Relaxed point defects in Te2SeSCd4 (I-4)

Each is one defect in a periodic cell, named by the atoms that it adds and removes. Nearby atoms may have rearranged, and its site needn't be the most stable one. Unless it was free, the lattice is the bulk crystal's, which may come from another functional.

One S vacancy (Cd24S5Se6Te12, charge +2), relaxed in r2SCAN:
47
Lattice="3.1415 -9.4246 -6.2601 3.1415 9.4246 -6.2601 9.4246 -3.1415 6.2601" pbc="T T T"
Te 6.228 3.164 -9.398
Te 6.294 -3.201 -9.316
Cd 7.959 -1.409 -7.951
Cd 4.684 1.389 -7.91
Cd 4.581 -4.916 -7.843
Se 6.237 -0.117 -6.359
Se 12.532 -0.018 -6.255
Se 6.195 -6.234 -6.183
Te 9.372 -3.103 -6.198
Cd 4.471 5.108 -5.173
Cd 8.088 1.164 -5.129
Cd 4.924 -1.701 -4.667
Cd 4.811 -7.894 -4.611
Cd 7.701 -4.719 -4.604
Cd 14.032 -4.654 -4.56
Cd 11.174 -1.591 -4.598
Te 3.139 0.01 -3.272
S 6.293 -9.373 -3.132
Te 9.461 -6.259 -3.096
S 6.284 -3.178 -3.133
S 12.568 -3.142 -3.132
Te 9.395 -0.024 -3.052
Cd 4.711 -4.549 -1.661
Cd 1.521 -1.677 -1.696
Cd 11.063 1.763 -1.665
Cd 11.037 -10.797 -1.576
Cd 7.847 -8.008 -1.608
Cd 11.063 -4.495 -1.581
Cd 7.769 -1.832 -1.594
Cd 4.284 1.313 -1.164
Cd 8.293 4.963 -1.11
Se 3.207 -3.018 -0.087
Te 12.505 -0.077 -0.06
Te 12.549 -6.272 -0.003
Te 6.305 -6.21 -0.041
Se 9.421 -3.139 0.005
Te 6.34 -0.028 0.032
Te 12.562 6.272 -0.007
Se 9.557 3.078 0.095
Cd 10.793 -7.81 1.549
Cd 8.091 -4.782 1.603
Cd 10.721 -1.479 1.61
Cd 8.01 1.57 1.643
Cd 4.532 -1.488 1.659
S 9.444 -6.291 3.116
Te 6.334 -3.124 3.079
S 9.383 0.015 3.141

One Se vacancy (Cd24S6Se5Te12, charge +2), relaxed in r2SCAN:
47
Lattice="3.1415 -9.4246 -6.2601 3.1415 9.4246 -6.2601 9.4246 -3.1415 6.2601" pbc="T T T"
Te 6.202 -3.172 -9.454
Cd 8.249 -1.76 -8.322
Cd 4.282 1.779 -8.31
Cd 4.69 -4.96 -7.844
Se 6.292 -6.316 -6.263
Te 9.457 3.091 -6.274
Te 9.309 -3.112 -6.196
Te 3.159 3.118 -6.204
Cd 11.146 -1.565 -4.779
Cd 4.892 -7.951 -4.72
Cd 13.94 -4.625 -4.721
Cd 4.921 4.704 -4.701
Cd 7.616 -4.746 -4.621
Cd 4.506 -2.001 -4.254
Cd 8.062 2.001 -4.187
S 6.366 -9.394 -3.203
Te 3.215 -6.254 -3.182
S 12.466 -3.154 -3.224
Te 9.436 -6.283 -3.133
Te 9.478 -0.058 -3.062
Te 3.132 0.06 -3.099
S 6.252 3.253 -3.052
Te 9.416 6.26 -3.126
S 6.29 -3.224 -3.042
Cd 11.052 -10.821 -1.657
Cd 7.88 -8.067 -1.61
Cd 10.98 -4.491 -1.612
Cd 7.782 -1.761 -1.557
Cd 1.49 -1.737 -1.602
Cd 4.805 1.75 -1.567
Cd 4.732 -4.571 -1.481
Cd 11.088 1.77 -1.549
Cd 7.8 4.619 -1.486
Te 12.573 -6.26 -0.091
Se 9.481 -9.426 -0.02
Se 9.4 -3.159 0.013
Se 3.139 -3.095 -0.003
Te 6.34 0.037 -0.004
Se 9.427 3.146 -0.01
Cd 4.631 -1.52 1.54
Cd 10.835 -7.767 1.556
Cd 8.039 -4.772 1.621
Cd 10.759 -1.549 1.586
Cd 8.071 1.548 1.619
S 9.441 -6.302 3.127
S 9.443 0.004 3.12
Te 9.404 -3.133 6.235

One Te vacancy (Cd24S6Se6Te11, charge +2), relaxed in r2SCAN:
47
Lattice="3.1415 -9.4246 -6.2601 3.1415 9.4246 -6.2601 9.4246 -3.1415 6.2601" pbc="T T T"
Te 6.284 -3.188 -9.394
S 9.423 -0.043 -9.359
Cd 4.655 -4.934 -7.898
Cd 7.876 -1.461 -7.875
Cd 4.308 1.014 -7.532
Se 6.299 -6.244 -6.251
Te 9.421 -3.141 -6.254
Se 6.312 -0.021 -6.26
Se 12.557 -0.033 -6.263
Te 9.406 3.108 -6.279
Te 3.177 3.194 -6.311
Se 6.234 6.317 -6.26
Te 3.201 -3.161 -6.238
Te 15.646 -3.116 -6.228
Cd 5.257 -8.252 -5.009
Cd 7.725 -4.669 -4.628
Cd 13.962 -4.733 -4.631
Cd 4.895 -1.584 -4.601
Cd 11.137 -1.622 -4.647
Cd 7.63 1.641 -4.638
Cd 4.922 4.645 -4.635
S 12.521 -3.197 -3.157
Te 9.425 0.032 -3.17
Te 9.437 -6.331 -3.148
S 6.339 -3.1 -3.139
Te 3.142 0.048 -3.136
S 6.295 3.158 -3.109
Te 9.424 6.283 -3.075
Cd 11.071 -10.773 -1.642
Cd 7.823 -8.047 -1.639
Cd 11.003 -4.599 -1.605
Cd 1.511 -1.674 -1.63
Cd 7.877 -1.691 -1.598
Cd 4.78 1.772 -1.6
Cd 10.998 1.763 -1.634
Cd 7.809 4.527 -1.561
Cd 5.11 -4.143 -1.249
Se 9.438 -3.153 -0.01
Te 6.258 -0.018 -0.005
Se 9.436 3.132 0
Cd 10.449 -7.445 1.254
Cd 7.981 -4.699 1.603
Cd 4.566 -1.564 1.641
Cd 10.827 -1.502 1.555
Cd 8.04 1.503 1.557
S 9.39 -6.227 3.143
S 9.435 -0.002 3.09

One Te vacancy (Cd24S6Se6Te11, charge -2), relaxed in r2SCAN:
47
Lattice="3.1415 -9.4246 -6.2601 3.1415 9.4246 -6.2601 9.4246 -3.1415 6.2601" pbc="T T T"
Te 6.235 -2.956 -9.576
Cd 4.644 -4.832 -8.068
Cd 4.686 1.374 -7.953
Cd 7.926 -1.394 -7.894
Cd 13.972 -2.377 -6.816
Se 6.251 -6.185 -6.374
Te 9.449 -3.161 -6.29
Se 6.27 -0.025 -6.279
Se 12.633 -0.036 -6.21
Cd 4.84 -8.228 -5.081
Cd 14.01 -4.394 -4.999
Cd 7.669 -4.694 -4.705
Cd 4.828 -1.63 -4.676
Cd 7.665 1.63 -4.711
Cd 4.87 4.749 -4.732
Cd 11.146 -1.579 -4.617
Te 3.243 -6.469 -3.334
Te 9.429 -6.314 -3.165
S 6.26 -3.162 -3.165
Te 3.085 -0.001 -3.155
S 6.267 3.193 -3.208
S 6.317 -9.431 -3.13
S 12.506 -3.166 -3.108
Te 9.36 0.009 -3.107
Cd 4.709 -4.632 -1.705
Cd 4.705 1.813 -1.697
Cd 11.093 1.817 -1.692
Cd 7.871 4.519 -1.683
Cd 7.872 -8.114 -1.597
Cd 10.996 -4.537 -1.582
Cd 7.727 -1.755 -1.573
Cd 1.778 -0.807 -0.67
Se 3.165 -3.126 -0.087
Te 12.596 0.004 -0.083
Te 6.313 -6.289 -0.036
Te 12.544 -6.323 -0.03
Se 9.382 -3.133 0.006
Te 6.2 0.04 -0.019
Se 9.408 3.076 -0.039
Cd 4.559 -1.599 1.645
Cd 10.792 -1.445 1.579
Cd 8.094 1.431 1.605
Cd 10.796 -7.796 1.7
Cd 8.099 -4.836 1.662
S 9.547 -6.196 3.216
Te 6.411 -3.113 3.166
S 9.393 -0.069 3.154

One Te vacancy (Cd24S6Se6Te11, charge -1, atomic moments summing to 0.5 μB), loosely relaxed in r2SCAN:
47
Lattice="3.1415 -9.4246 -6.2601 3.1415 9.4246 -6.2601 9.4246 -3.1415 6.2601" pbc="T T T"
Te 6.2 -2.97 -9.57
Cd 4.617 -4.852 -8.031
Cd 7.881 -1.396 -7.895
Cd 4.667 1.381 -7.916
Se 6.226 -6.26 -6.368
Te 9.402 -3.172 -6.298
Se 6.241 -0.03 -6.251
Cd 4.783 -8.198 -5.049
Cd 14.047 -4.375 -5.028
Cd 7.632 -4.719 -4.69
Cd 11.124 -1.57 -4.678
Cd 7.669 1.631 -4.711
Cd 4.852 4.755 -4.723
Cd 4.792 -1.635 -4.643
Te 3.204 -6.451 -3.304
S 6.275 -9.434 -3.179
Te 9.437 -6.312 -3.168
S 12.566 -3.143 -3.205
S 6.263 3.197 -3.205
S 6.254 -3.156 -3.149
Te 3.032 -0.013 -3.083
Te 9.397 0.029 -3.117
Cd 4.675 -4.58 -1.675
Cd 4.734 1.776 -1.695
Cd 11.116 1.827 -1.681
Cd 7.849 4.517 -1.656
Cd 7.885 -8.128 -1.618
Cd 11.05 -4.531 -1.641
Cd 7.77 -1.76 -1.582
Cd 11.19 -11.668 -0.764
Cd 1.493 -0.893 -0.786
Se 3.112 -3.043 -0.054
Se 9.564 -9.533 -0.007
Te 6.319 -6.286 -0.043
Te 12.532 -6.318 -0.026
Se 9.431 -3.15 -0.018
Te 6.26 0.043 -0.009
Te 12.569 -0.005 -0.043
Se 9.445 3.114 -0.011
Cd 8.12 -4.832 1.644
Cd 10.772 -1.463 1.613
Cd 10.766 -7.792 1.687
Cd 4.619 -1.582 1.656
Cd 8.127 1.425 1.66
Te 6.441 -3.139 3.221
S 9.354 -0.145 3.247
S 9.576 -6.159 3.251

One Cd vacancy (Cd23S6Se6Te12, charge -1, atomic moments summing to 0.6 μB), relaxed in r2SCAN:
47
Lattice="3.1415 -9.4246 -6.2601 3.1415 9.4246 -6.2601 9.4246 -3.1415 6.2601" pbc="T T T"
Te 6.294 -3.15 -9.422
S 9.432 -0.013 -9.366
Te 6.291 3.12 -9.347
Cd 4.671 -4.873 -7.866
Cd 7.81 -1.346 -7.814
Cd 4.745 1.271 -7.78
Te 9.436 -3.11 -6.256
Se 6.302 6.252 -6.251
Se 6.267 -6.277 -6.239
Te 3.145 -3.125 -6.241
Se 6.433 0.118 -6.143
Te 9.27 2.911 -6.016
Cd 13.945 -4.675 -4.671
Cd 7.677 -4.633 -4.667
Cd 4.983 -1.545 -4.732
Cd 4.897 -7.914 -4.632
Cd 11.165 -1.565 -4.621
Cd 4.947 4.584 -4.621
Te 9.359 0.187 -3.319
S 6.325 3.088 -3.161
Te 9.397 -6.297 -3.115
S 6.26 -3.162 -3.098
S 12.57 -3.13 -3.127
Te 3.171 -0.003 -3.132
Te 9.442 6.254 -3.133
Cd 7.822 -1.643 -1.715
Cd 11.017 1.753 -1.654
Cd 11.048 -10.831 -1.623
Cd 11.038 -4.533 -1.61
Cd 1.563 -1.762 -1.612
Cd 4.784 1.846 -1.641
Cd 7.72 4.503 -1.646
Cd 7.739 -7.979 -1.512
Cd 4.83 -4.629 -1.506
Se 9.394 -3.1 -0.061
Te 12.559 -0.009 -0.055
Se 9.456 -9.429 -0.01
Te 0.013 -0.01 -0.004
Te 6.262 0.01 -0.023
Se 9.408 3.147 -0.019
Cd 7.979 -4.811 1.488
Cd 10.829 -7.817 1.619
Cd 4.538 -1.536 1.621
Cd 10.838 -1.537 1.588
Cd 8.023 1.52 1.583
S 9.433 -6.255 3.11
S 9.434 0 3.116

One interstitial S atom (Cd24S7Se6Te12, charge -2), relaxed in r2SCAN:
49
Lattice="3.1415 -9.4246 -6.2601 3.1415 9.4246 -6.2601 9.4246 -3.1415 6.2601" pbc="T T T"
S 9.204 0.011 -9.458
Te 6.279 -3.129 -9.414
Cd 7.837 -1.35 -7.888
Cd 4.75 1.43 -7.877
Cd 4.727 -4.878 -7.843
Se 6.319 -6.28 -6.254
Te 9.47 -3.078 -6.35
Te 15.596 -3.117 -6.304
Te 3.181 3.169 -6.314
Se 6.264 0.002 -6.213
Se 12.636 0.02 -5.984
Cd 4.814 -7.896 -4.735
Cd 13.91 -4.704 -4.688
Cd 7.702 -4.559 -4.74
Cd 4.838 -1.624 -4.659
Cd 7.703 1.644 -4.67
Cd 4.909 4.744 -4.723
Cd 11.208 -1.638 -4.611
S 6.249 -3.14 -3.177
Te 3.034 -0.04 -3.203
S 6.21 3.139 -3.215
Te 9.401 5.886 -3.153
S 9.412 -9.484 -3.133
Te 3.253 -6.239 -3.068
Te 9.432 -5.955 -3.111
S 12.649 -3.124 -3.092
Te 9.442 0.009 -3.141
S 12.602 3.139 -3.027
Cd 4.63 1.765 -1.763
Cd 10.929 -10.818 -1.681
Cd 7.921 -8.114 -1.689
Cd 7.818 -1.777 -1.686
Cd 10.981 1.786 -1.566
Cd 7.762 4.352 -1.552
Cd 4.844 -4.506 -1.518
Cd 11.076 -4.404 -1.538
Cd 1.53 -1.725 -1.51
Te 6.22 0.023 -0.34
Te 6.359 -6.395 -0.081
Te 12.538 -6.293 -0.002
Se 3.228 -3.069 0.033
Se 9.38 -3.097 0.037
Se 9.34 3.011 0.125
Cd 8.09 -4.898 1.566
Cd 10.825 -1.458 1.55
Cd 4.691 -1.447 1.696
Cd 7.824 1.396 1.727
Cd 10.871 -7.798 1.753
S 9.618 0.011 3.153

One interstitial S atom (Cd24S7Se6Te12, charge -1, atomic moments summing to 0.7 μB), relaxed in r2SCAN:
49
Lattice="3.1415 -9.4246 -6.2601 3.1415 9.4246 -6.2601 9.4246 -3.1415 6.2601" pbc="T T T"
S 9.187 -0.014 -9.464
Te 6.272 -3.131 -9.417
Cd 7.804 -1.355 -7.868
Cd 4.73 1.442 -7.883
Cd 4.761 -4.857 -7.795
Te 9.438 -3.092 -6.351
Te 3.142 -3.111 -6.259
Te 3.171 3.156 -6.287
Se 6.323 -6.261 -6.182
Se 6.246 0.016 -6.219
Se 12.549 0.009 -6.207
Cd 4.779 -7.901 -4.738
Cd 13.942 -4.655 -4.686
Cd 7.706 -4.535 -4.681
Cd 11.171 -1.621 -4.671
Cd 7.689 1.643 -4.677
Cd 4.899 4.695 -4.674
Cd 4.863 -1.608 -4.629
S 9.416 -9.463 -3.344
S 6.208 3.093 -3.16
Te 3.181 -6.226 -3.132
Te 9.472 -5.946 -3.078
S 6.27 -3.105 -3.113
S 12.63 -3.076 -3.138
Te 3.107 -0.038 -3.107
Te 9.422 -0.001 -3.133
S 12.599 3.09 -3.099
Te 9.382 5.885 -3.138
Cd 10.92 -10.85 -1.772
Cd 7.857 -8.067 -1.826
Cd 4.802 -4.527 -1.56
Cd 1.498 -1.769 -1.552
Cd 7.874 -1.808 -1.602
Cd 4.658 1.768 -1.618
Cd 11.014 1.759 -1.583
Cd 11.114 -4.357 -1.527
Cd 7.739 4.347 -1.529
Te 6.309 0.029 -0.161
Te 6.322 -6.391 -0.105
Se 3.177 -3.122 0.015
Se 9.431 -3.108 0.104
Se 9.403 3.057 0.092
Cd 8.064 -4.914 1.547
Cd 10.827 -7.821 1.586
Cd 10.882 -1.475 1.631
Cd 4.561 -1.586 1.731
Cd 8.027 1.547 1.815
S 9.633 0.015 3.211
Te 9.322 -3.115 6.167

One interstitial Se atom (Cd24S6Se7Te12, charge -2), relaxed in r2SCAN:
49
Lattice="3.1415 -9.4246 -6.2601 3.1415 9.4246 -6.2601 9.4246 -3.1415 6.2601" pbc="T T T"
S 9.191 0.002 -9.462
Te 6.282 -3.132 -9.404
Cd 7.831 -1.346 -7.883
Cd 4.756 1.432 -7.875
Cd 4.741 -4.879 -7.827
Te 9.474 -3.072 -6.353
Te 15.62 -3.139 -6.273
Te 3.175 3.168 -6.325
Se 6.334 -6.278 -6.246
Se 6.26 0.002 -6.208
Se 12.643 0.023 -5.961
Cd 4.832 -7.88 -4.726
Cd 13.908 -4.706 -4.662
Cd 7.716 -4.549 -4.74
Cd 4.833 -1.628 -4.662
Cd 7.688 1.638 -4.657
Cd 4.891 4.74 -4.725
Cd 11.211 -1.638 -4.607
S 6.247 -3.141 -3.186
Te 3.025 -0.044 -3.216
S 6.19 3.139 -3.222
Se 9.418 -9.493 -3.141
Te 3.259 -6.242 -3.065
Te 9.438 -5.933 -3.106
S 12.651 -3.12 -3.083
Te 9.44 0.009 -3.145
Te 9.393 5.856 -3.148
S 12.604 3.137 -3.03
Cd 4.612 1.761 -1.775
Cd 7.815 -1.781 -1.695
Cd 10.98 -10.855 -1.631
Cd 7.881 -8.078 -1.648
Cd 10.983 1.781 -1.58
Cd 7.74 4.346 -1.56
Cd 4.854 -4.509 -1.535
Cd 11.074 -4.391 -1.528
Cd 1.527 -1.722 -1.529
Te 6.212 0.024 -0.377
Te 6.341 -6.38 -0.055
Te 12.536 -6.293 -0.004
Se 3.208 -3.094 0.006
Se 9.373 -3.088 0.041
Se 9.355 3.029 0.11
Cd 10.822 -1.449 1.546
Cd 8.1 -4.891 1.573
Cd 4.645 -1.49 1.639
Cd 7.873 1.438 1.691
Cd 10.881 -7.796 1.761
S 9.644 0.019 3.161

One interstitial Se atom (Cd24S6Se7Te12, charge -1, atomic moments summing to 0.7 μB), relaxed in r2SCAN:
49
Lattice="3.1415 -9.4246 -6.2601 3.1415 9.4246 -6.2601 9.4246 -3.1415 6.2601" pbc="T T T"
S 9.161 -0.016 -9.454
Te 6.275 -3.138 -9.414
Cd 7.789 -1.358 -7.859
Cd 4.732 1.441 -7.879
Cd 4.766 -4.858 -7.789
Te 9.446 -3.088 -6.357
Te 3.164 3.155 -6.299
Se 6.327 -6.254 -6.175
Se 6.239 0.017 -6.212
Se 12.562 0.006 -6.196
Cd 4.787 -7.884 -4.725
Cd 13.941 -4.663 -4.666
Cd 7.716 -4.52 -4.686
Cd 11.18 -1.624 -4.675
Cd 7.681 1.635 -4.665
Cd 4.885 4.686 -4.682
Cd 4.853 -1.613 -4.632
Se 9.411 -9.472 -3.34
S 6.194 3.094 -3.169
Te 3.181 -6.225 -3.123
Te 9.47 -5.929 -3.075
S 6.271 -3.099 -3.122
S 12.637 -3.073 -3.135
Te 3.099 -0.034 -3.119
Te 9.43 -0.003 -3.145
S 12.611 3.085 -3.102
Te 9.38 5.861 -3.13
Cd 7.807 -8.031 -1.78
Cd 10.981 -10.894 -1.728
Cd 4.82 -4.529 -1.58
Cd 1.509 -1.771 -1.57
Cd 7.871 -1.794 -1.609
Cd 4.641 1.777 -1.629
Cd 11.016 1.757 -1.6
Cd 11.11 -4.346 -1.527
Cd 7.723 4.337 -1.534
Te 6.296 0.039 -0.198
Te 6.312 -6.369 -0.075
Te 12.494 6.279 -0.062
Te 12.562 -6.249 -0.007
Se 3.168 -3.149 -0.006
Se 9.424 -3.098 0.101
Se 9.418 3.07 0.077
Cd 10.838 -7.824 1.585
Cd 8.085 -4.903 1.561
Cd 10.88 -1.473 1.62
Cd 4.502 -1.624 1.708
Cd 8.066 1.583 1.794
S 9.65 0.016 3.214

One interstitial Te atom (Cd24S6Se6Te13, charge -2), loosely relaxed in r2SCAN:
49
Lattice="3.1415 -9.4246 -6.2601 3.1415 9.4246 -6.2601 9.4246 -3.1415 6.2601" pbc="T T T"
Te 6.23 2.929 -9.232
Te 5.757 -2.131 -8.696
Cd 4.617 -4.604 -7.886
Cd 4.752 0.363 -7.879
Cd 8.113 -1.058 -7.786
Te 3.4 2.308 -6.564
Se 6.234 -6.154 -6.384
Te 9.364 -3.043 -6.346
Te 9.458 3.116 -6.222
Se 6.612 0.035 -5.841
Te 2.85 5.625 -5.351
Cd 5.141 4.123 -5.196
Cd 13.683 -4.606 -4.968
Cd 7.674 -4.618 -4.759
Cd 11.063 -1.461 -4.771
Cd 4.85 -7.76 -4.728
Cd 4.853 -1.499 -4.577
Cd 7.813 1.758 -4.353
S 12.234 -3.194 -3.41
S 6.374 -9.304 -3.264
Te 9.39 -6.245 -3.186
S 6.324 -3.142 -3.172
S 12.542 3.065 -3.146
S 6.17 3.207 -3.104
Te 9.49 0.009 -2.989
Te 2.978 -0.193 -2.895
Cd 4.87 -4.666 -1.763
Cd 7.684 4.749 -1.752
Cd 11.158 -10.652 -1.738
Cd 4.624 1.719 -1.689
Cd 7.854 -7.987 -1.615
Cd 10.969 -4.482 -1.605
Cd 7.788 -1.763 -1.578
Cd 11.241 1.519 -1.451
Cd 1.21 -2.161 -1.139
Se 9.111 3.185 -0.306
Te 12.51 -12.419 -0.059
Se 9.479 -9.389 -0.063
Se 3.403 -3.276 -0.063
Te 6.263 0.065 -0.061
Se 9.405 -3.098 0.051
Te 12.415 -6.228 0.153
Cd 4.593 -1.528 1.534
Cd 8.04 1.627 1.502
Cd 8.101 -4.797 1.603
Cd 10.866 -7.933 1.74
Cd 10.996 -1.565 1.659
S 9.549 0.164 3.009
Te 6.374 -3.059 3.082

S in place of one Cd atom (Cd23S7Se6Te12, charge +2), relaxed in r2SCAN:
48
Lattice="3.1415 -9.4246 -6.2601 3.1415 9.4246 -6.2601 9.4246 -3.1415 6.2601" pbc="T T T"
Te 6.222 -3.08 -9.355
Cd 8.07 -1.503 -7.969
Cd 4.644 1.526 -7.867
Cd 4.651 -4.887 -7.844
Se 6.26 -6.265 -6.251
Se 6.249 6.268 -6.253
Te 3.207 -3.055 -6.247
Te 9.416 -3.139 -6.163
Se 6.551 0.017 -6.174
Te 9.372 2.886 -6.203
S 7.822 1.383 -4.815
Cd 4.928 -7.962 -4.725
Cd 13.931 -4.627 -4.668
Cd 11.306 -1.669 -4.73
Cd 7.642 -4.708 -4.632
Cd 4.796 4.713 -4.642
Cd 4.881 -1.636 -4.495
Te 9.403 0.043 -3.259
S 6.339 -9.453 -3.191
Te 3.179 -6.339 -3.181
Te 9.405 -6.277 -3.076
S 12.584 -3.115 -3.062
Te 3.142 0.061 -3.137
S 6.196 3.28 -3.119
Te 9.392 6.278 -3.118
S 6.255 -3.227 -3.047
Cd 7.914 -8.192 -1.66
Cd 11.091 -10.846 -1.644
Cd 4.622 -4.579 -1.576
Cd 11.03 -4.523 -1.581
Cd 1.556 -1.732 -1.624
Cd 7.677 -1.738 -1.565
Cd 4.746 1.861 -1.636
Cd 11.042 1.911 -1.587
Cd 7.736 4.547 -1.59
Se 9.524 -9.436 0.007
Se 9.335 -3.156 -0.039
Te 12.446 0.017 -0.029
Te 6.266 0.086 -0.033
Se 9.378 3.177 0.01
Te 12.562 6.256 -0.021
Cd 4.588 -1.545 1.517
Cd 10.891 -7.772 1.58
Cd 10.737 -1.557 1.593
Cd 8.027 1.536 1.623
Cd 8.026 -4.722 1.689
S 9.454 -6.279 3.095
S 9.43 0.021 3.125

Cd in place of one S atom (Cd25S5Se6Te12, charge +2), relaxed in r2SCAN:
48
Lattice="3.1415 -9.4246 -6.2601 3.1415 9.4246 -6.2601 9.4246 -3.1415 6.2601" pbc="T T T"
Te 6.251 3.152 -9.402
Te 6.319 -3.2 -9.324
Cd 7.967 -1.401 -7.928
Cd 4.678 1.374 -7.934
Cd 4.604 -4.905 -7.841
Te 15.7 -3.139 -6.26
Se 6.251 -0.08 -6.334
Se 12.547 -0.023 -6.259
Se 6.221 -6.241 -6.203
Te 9.368 -3.103 -6.188
Cd 4.648 4.951 -5.004
Cd 7.918 1.397 -4.921
Cd 4.914 -1.7 -4.677
Cd 4.844 -7.896 -4.634
Cd 7.691 -4.717 -4.6
Cd 14.047 -4.669 -4.567
Cd 11.175 -1.584 -4.612
Cd 5.332 2.282 -3.984
Te 3.107 -0.031 -3.203
S 6.289 -9.381 -3.132
Te 9.444 -6.275 -3.095
S 6.281 -3.168 -3.133
S 12.563 -3.154 -3.15
Te 9.386 -0.023 -3.079
Cd 4.733 -4.557 -1.652
Cd 10.998 1.804 -1.697
Cd 11.04 -10.798 -1.597
Cd 7.838 -8.033 -1.597
Cd 11.059 -4.509 -1.598
Cd 1.457 -1.753 -1.61
Cd 7.776 -1.822 -1.592
Cd 4.475 1.471 -1.264
Cd 8.261 4.952 -1.143
Se 3.2 -3.058 -0.074
Te 12.48 -0.052 -0.097
Te 12.544 -6.276 -0.005
Te 6.308 -6.236 -0.044
Se 9.426 -3.148 -0.005
Te 6.335 -0.036 0.041
Se 9.537 3.089 0.097
Cd 10.805 -7.824 1.556
Cd 8.074 -4.78 1.583
Cd 4.509 -1.487 1.639
Cd 10.727 -1.499 1.6
Cd 8.009 1.559 1.649
S 9.431 -6.297 3.101
Te 6.323 -3.117 3.061
S 9.406 0.013 3.138

Cd in place of one S atom (Cd25S5Se6Te12, charge +4), relaxed in r2SCAN:
48
Lattice="3.1415 -9.4246 -6.2601 3.1415 9.4246 -6.2601 9.4246 -3.1415 6.2601" pbc="T T T"
Te 6.281 -3.146 -9.256
Cd 8.193 -1.528 -8.072
Cd 4.75 1.393 -8.111
Cd 4.58 -4.897 -7.796
Te 3.156 -9.336 -6.258
Se 6.276 -0.157 -6.303
Se 12.552 0.009 -6.263
Se 6.212 -6.173 -6.158
Te 9.377 -3.051 -6.095
Cd 8.25 1.081 -5.09
Cd 4.461 5.2 -5.105
Cd 4.621 1.367 -4.97
Cd 4.863 -7.855 -4.6
Cd 7.719 -4.724 -4.553
Cd 14.102 -4.601 -4.574
Cd 4.925 -1.906 -4.595
Cd 11.27 -1.56 -4.599
S 6.351 -9.308 -3.133
Te 3.146 -6.198 -3.148
Te 9.487 -6.242 -3.073
S 12.583 -3.162 -3.136
Te 3.104 -0.012 -3.124
S 6.322 -3.219 -3.032
Te 9.489 -0.088 -2.972
Cd 10.842 2.031 -1.834
Cd 11.014 -10.761 -1.613
Cd 7.873 -7.952 -1.574
Cd 4.717 -4.554 -1.565
Cd 11.058 -4.475 -1.583
Cd 1.362 -1.806 -1.492
Cd 7.776 -1.832 -1.526
Cd 4.333 1.371 -1.048
Cd 8.275 5.02 -1.048
Te 12.478 0.012 -0.114
Te 6.312 -6.214 0.018
Te 12.527 -6.243 0.005
Se 9.453 -3.136 0.031
Se 3.222 -2.986 -0.038
Te 6.389 0.01 0.047
Se 9.572 3.133 0.144
Cd 10.803 -7.815 1.539
Cd 8.079 -4.728 1.616
Cd 10.634 -1.451 1.634
Cd 4.591 -1.431 1.668
Cd 8.024 1.603 1.669
S 9.468 -6.263 3.091
Te 6.315 -3.116 3.104
S 9.399 0.065 3.168

Cd in place of one S atom (Cd25S5Se6Te12, charge -2), relaxed in r2SCAN:
48
Lattice="3.1415 -9.4246 -6.2601 3.1415 9.4246 -6.2601 9.4246 -3.1415 6.2601" pbc="T T T"
Te 6.297 -0.031 -12.434
Te 6.614 -3.463 -9.541
S 9.433 -0.083 -9.332
Te 6.196 3.198 -9.286
Cd 4.813 -4.859 -7.885
Cd 7.923 -1.608 -7.895
Cd 4.536 1.327 -7.906
Se 6.262 -0.084 -6.465
Te 3.186 -3.114 -6.305
Se 12.585 -0.008 -6.202
Te 9.498 -3.132 -6.137
Se 6.095 -6.249 -5.981
Cd 7.292 2.074 -5.202
Cd 5.227 4.153 -5.206
Cd 4.873 -1.506 -4.679
Cd 7.689 -4.639 -4.61
Cd 14.164 -4.786 -4.454
Cd 11.066 -1.467 -4.535
Cd 4.791 -7.948 -4.449
Te 9.106 0.287 -3.385
S 12.521 -3.189 -3.216
S 6.304 -3.022 -3.177
Te 9.465 -6.314 -3.144
Te 3.13 0.036 -3.086
Te 9.494 6.237 -2.975
Cd 6.254 3.113 -2.849
Cd 10.835 1.817 -1.783
Cd 4.814 -4.416 -1.661
Cd 1.477 -1.722 -1.679
Cd 7.825 -1.559 -1.679
Cd 7.879 -8.103 -1.639
Cd 11.023 -4.514 -1.604
Cd 11.091 -10.814 -1.548
Cd 4.61 1.798 -1.281
Cd 7.98 4.409 -1.339
Te 6.421 -6.198 -0.176
Te 12.344 -0.014 -0.229
Se 3.146 -3.086 -0.083
Se 9.411 -3.046 -0.081
Te 6.238 -0.109 0.149
Se 9.611 3.053 0.243
Cd 10.835 -7.749 1.584
Cd 8.032 -4.64 1.562
Cd 10.831 -1.519 1.616
Cd 8.067 1.426 1.642
Cd 4.543 -1.69 1.727
S 9.364 -6.25 3.065
S 9.501 -0.008 3.211

Cd in place of one S atom (Cd25S5Se6Te12, charge -4), relaxed in r2SCAN:
48
Lattice="3.1415 -9.4246 -6.2601 3.1415 9.4246 -6.2601 9.4246 -3.1415 6.2601" pbc="T T T"
Te 6.14 -3.255 -9.637
S 9.409 -0.107 -9.414
Te 6.192 3.136 -9.338
Cd 7.818 -1.664 -8.069
Cd 4.699 -4.863 -7.835
Cd 4.532 1.409 -7.772
Se 6.241 -0.231 -6.553
Te 9.426 -3.152 -6.291
Te 3.125 -3.12 -6.204
Te 3.266 3.298 -6.163
Se 6.118 -6.237 -6.022
Cd 7.729 1.394 -4.911
Cd 13.789 -4.705 -4.729
Cd 11.197 -1.643 -4.699
Cd 4.772 -7.984 -4.558
Cd 7.674 -4.571 -4.628
Cd 4.857 -1.462 -4.63
Cd 5.573 5.019 -4.369
Cd 5.636 2.373 -3.673
Te 9.464 -6.297 -3.183
Te 9.532 -0.023 -3.166
S 12.511 3.147 -3.164
S 12.515 -3.151 -3.112
S 6.263 -3.056 -3.13
Te 3.306 0.273 -3.012
Te 9.269 6.004 -2.915
Cd 6.99 4.135 -1.912
Cd 1.505 -1.578 -1.838
Cd 10.987 -10.92 -1.739
Cd 7.823 -8.08 -1.702
Cd 4.763 -4.521 -1.63
Cd 11.004 -4.535 -1.565
Cd 7.854 -1.683 -1.628
Cd 11.03 1.778 -1.505
Cd 5.148 2.15 -0.982
Se 3.186 -2.929 -0.241
Se 9.441 -9.459 -0.07
Te 6.353 -6.292 -0.104
Se 9.252 3.208 -0.136
Se 9.432 -3.101 0.037
Te 12.508 6.256 -0.008
Te 6.361 -0.154 0.212
Cd 10.751 -7.821 1.594
Cd 7.969 -4.685 1.635
Cd 10.922 -1.455 1.566
Cd 8.193 1.53 1.573
Cd 4.595 -1.724 1.701
S 9.463 -0.02 3.166
